Relaxed structures: F-43m ZnSe(110) on Pna21 CdP2(100)

4 cells of ZnSe(110) on 3 of CdP2(100), with [001] along [010]; the film is strained by −2.9% and −4.3% in the plane and +3.1% along its normal. The learned potential PET-MAD placed the film on the substrate, for up to three pairs of terminations. DFT then relaxed up to 6 Å on each side of the interface, with the rest of the substrate held and the rest of the film rigid, and the same atoms of each slab alone.

The interface (24 Cd, 48 P, 40 Se and 40 Zn atoms), relaxed in r2SCAN+rVV10:
152
Lattice="0 5.4024 0 -15.5102 0 0 0 0 51.84" pbc="T T F"
P -10.988 2.498 6.712
P -5.818 2.498 6.712
P -0.648 2.498 6.712
Cd -12.715 0.645 6.997
Cd -7.545 0.645 6.997
Cd -2.375 0.645 6.997
P -12.099 3.843 8.004
P -6.929 3.843 8.004
P -1.759 3.843 8.004
P -14.8 1.497 8.156
P -9.63 1.497 8.156
P -4.46 1.497 8.156
P -13.722 3.017 9.262
P -8.552 3.017 9.262
P -3.382 3.017 9.262
Cd -15.496 4.845 9.603
Cd -10.326 4.845 9.603
Cd -5.156 4.845 9.603
Cd -12.922 2.16 11.496
Cd -7.752 2.16 11.496
Cd -2.582 2.16 11.496
P -11.135 0.318 11.831
P -5.965 0.318 11.831
P -0.795 0.318 11.831
P -12.153 4.176 12.955
P -6.983 4.176 12.955
P -1.813 4.176 12.955
P -14.738 1.226 13.079
P -9.568 1.226 13.079
P -4.398 1.226 13.079
P -13.72 5.085 14.203
P -8.55 5.085 14.203
P -3.38 5.085 14.203
Cd -15.507 3.242 14.538
Cd -10.337 3.242 14.538
Cd -5.167 3.242 14.538
Cd -12.922 0.541 16.456
Cd -7.752 0.541 16.456
Cd -2.582 0.541 16.456
P -11.135 2.384 16.791
P -5.965 2.384 16.791
P -0.795 2.384 16.791
P -12.153 3.927 17.914
P -6.983 3.927 17.914
P -1.813 3.927 17.914
P -14.738 1.475 18.039
P -9.568 1.475 18.039
P -4.398 1.475 18.039
P -13.72 3.019 19.162
P -8.55 3.019 19.162
P -3.38 3.019 19.162
Cd -15.507 4.861 19.497
Cd -10.337 4.861 19.497
Cd -5.167 4.861 19.497
Cd -7.75 2.146 21.36
Cd -12.936 2.155 21.398
Cd -2.503 2.191 21.455
P -11.145 0.325 21.694
P -5.991 0.33 21.679
P -0.736 0.293 21.869
P -12.165 4.193 22.827
P -7.067 4.216 22.774
P -9.558 1.232 22.899
P -4.386 1.174 22.913
P -1.809 4.206 23.049
P -14.653 1.258 23.07
P -8.556 5.132 24.096
Cd -5.285 3.175 24.224
P -3.556 5.05 24.191
P -13.525 5.172 24.238
Cd -10.295 3.275 24.262
Cd -15.395 3.309 24.484
Zn -12.358 0.67 26.186
Zn -8.155 0.7 26.227
Se -2.26 2.382 26.342
Zn -3.964 0.678 26.35
Se -6.102 1.979 26.415
Se -10.261 1.95 26.492
Se -14.048 2.321 26.627
Zn -0.472 1.091 27.116
Se -8.165 4.776 28.346
Zn -6.209 3.355 28.414
Se -4.29 4.843 28.445
Se -12.03 4.9 28.407
Zn -10.148 3.38 28.454
Zn -2.416 3.381 28.524
Zn -13.907 3.499 28.699
Se -0.442 4.777 28.684
Zn -8.156 0.643 30.464
Zn -11.986 0.695 30.53
Zn -4.326 0.686 30.536
Se -10.07 2.13 30.544
Se -6.245 2.127 30.529
Zn -0.432 0.765 30.642
Se -13.951 2.091 30.625
Se -2.391 2.118 30.58
Zn -13.98 3.412 32.615
Zn -10.103 3.412 32.615
Zn -6.225 3.412 32.615
Zn -2.348 3.412 32.615
Se -12.041 4.822 32.616
Se -8.164 4.822 32.616
Se -4.286 4.822 32.616
Se -0.408 4.822 32.616
Zn -12.041 0.711 34.672
Zn -8.164 0.711 34.672
Zn -4.286 0.711 34.672
Zn -0.409 0.711 34.672
Se -13.98 2.121 34.673
Se -10.102 2.121 34.673
Se -6.225 2.121 34.673
Se -2.347 2.121 34.673
Zn -13.98 3.412 36.729
Zn -10.103 3.412 36.729
Zn -6.225 3.412 36.729
Zn -2.348 3.412 36.729
Se -12.041 4.822 36.73
Se -8.164 4.822 36.73
Se -4.286 4.822 36.73
Se -0.408 4.822 36.73
Zn -12.041 0.711 38.786
Zn -8.164 0.711 38.786
Zn -4.286 0.711 38.786
Zn -0.409 0.711 38.786
Se -13.98 2.121 38.786
Se -10.102 2.121 38.786
Se -6.225 2.121 38.786
Se -2.347 2.121 38.786
Zn -13.979 3.438 40.806
Zn -10.101 3.438 40.806
Zn -6.224 3.438 40.806
Zn -2.346 3.438 40.806
Se -12.042 4.855 40.872
Se -8.164 4.855 40.872
Se -4.287 4.855 40.872
Se -0.409 4.855 40.872
Se -13.982 2.127 42.853
Se -10.104 2.127 42.853
Se -6.227 2.127 42.853
Se -2.349 2.127 42.853
Zn -12.043 0.697 43.002
Zn -8.166 0.697 43.002
Zn -4.288 0.697 43.002
Zn -0.411 0.697 43.002
Zn -13.987 3.842 44.49
Zn -10.11 3.842 44.49
Zn -6.232 3.842 44.49
Zn -2.354 3.842 44.49
Se -12.047 4.983 45.161
Se -8.17 4.983 45.161
Se -4.292 4.983 45.161
Se -0.415 4.983 45.161

The strained slab of F-43m ZnSe(110) alone (40 Se and 40 Zn atoms), relaxed in r2SCAN+rVV10:
80
Lattice="0 5.4024 0 -15.5102 0 0 0 0 32" pbc="T T F"
Se -13.978 2.27 6.543
Se -10.101 2.27 6.543
Se -6.223 2.269 6.544
Se -2.346 2.271 6.544
Zn -12.04 1.127 7.213
Zn -8.163 1.127 7.213
Zn -4.285 1.127 7.213
Zn -0.408 1.127 7.213
Zn -13.973 3.388 8.696
Zn -10.095 3.388 8.696
Zn -6.218 3.388 8.697
Zn -2.34 3.387 8.697
Se -12.035 4.817 8.848
Se -8.157 4.817 8.848
Se -4.279 4.816 8.849
Se -0.401 4.816 8.848
Se -13.971 2.146 10.829
Se -10.093 2.147 10.829
Se -6.216 2.145 10.829
Se -2.338 2.146 10.829
Zn -12.031 0.729 10.89
Zn -8.154 0.729 10.89
Zn -4.276 0.729 10.89
Zn -0.398 0.729 10.89
Zn -13.971 3.41 12.911
Zn -10.093 3.41 12.911
Zn -6.216 3.41 12.911
Zn -2.338 3.41 12.911
Se -12.032 4.82 12.911
Se -8.154 4.82 12.911
Se -4.277 4.82 12.911
Se -0.399 4.82 12.911
Zn -12.032 0.708 14.968
Zn -8.155 0.708 14.968
Zn -4.277 0.708 14.968
Zn -0.4 0.708 14.968
Se -13.971 2.119 14.968
Se -10.093 2.119 14.968
Se -6.216 2.119 14.968
Se -2.338 2.119 14.968
Zn -13.971 3.41 17.025
Zn -10.093 3.41 17.025
Zn -6.216 3.41 17.025
Zn -2.338 3.41 17.025
Se -12.032 4.82 17.025
Se -8.154 4.82 17.025
Se -4.277 4.82 17.025
Se -0.399 4.82 17.025
Zn -12.032 0.708 19.082
Zn -8.155 0.708 19.082
Zn -4.277 0.708 19.082
Zn -0.4 0.708 19.082
Se -13.971 2.119 19.082
Se -10.093 2.119 19.082
Se -6.216 2.119 19.082
Se -2.338 2.119 19.082
Zn -13.97 3.435 21.102
Zn -10.092 3.435 21.102
Zn -6.215 3.435 21.102
Zn -2.337 3.435 21.102
Se -12.033 4.852 21.168
Se -8.155 4.852 21.168
Se -4.277 4.852 21.168
Se -0.4 4.852 21.168
Se -13.973 2.124 23.149
Se -10.095 2.124 23.149
Se -6.218 2.124 23.149
Se -2.34 2.124 23.149
Zn -12.034 0.695 23.298
Zn -8.156 0.695 23.298
Zn -4.279 0.695 23.298
Zn -0.401 0.695 23.298
Zn -13.978 3.839 24.785
Zn -10.1 3.839 24.785
Zn -6.223 3.839 24.785
Zn -2.345 3.839 24.785
Se -12.038 4.981 25.457
Se -8.161 4.981 25.457
Se -4.283 4.981 25.457
Se -0.406 4.981 25.457
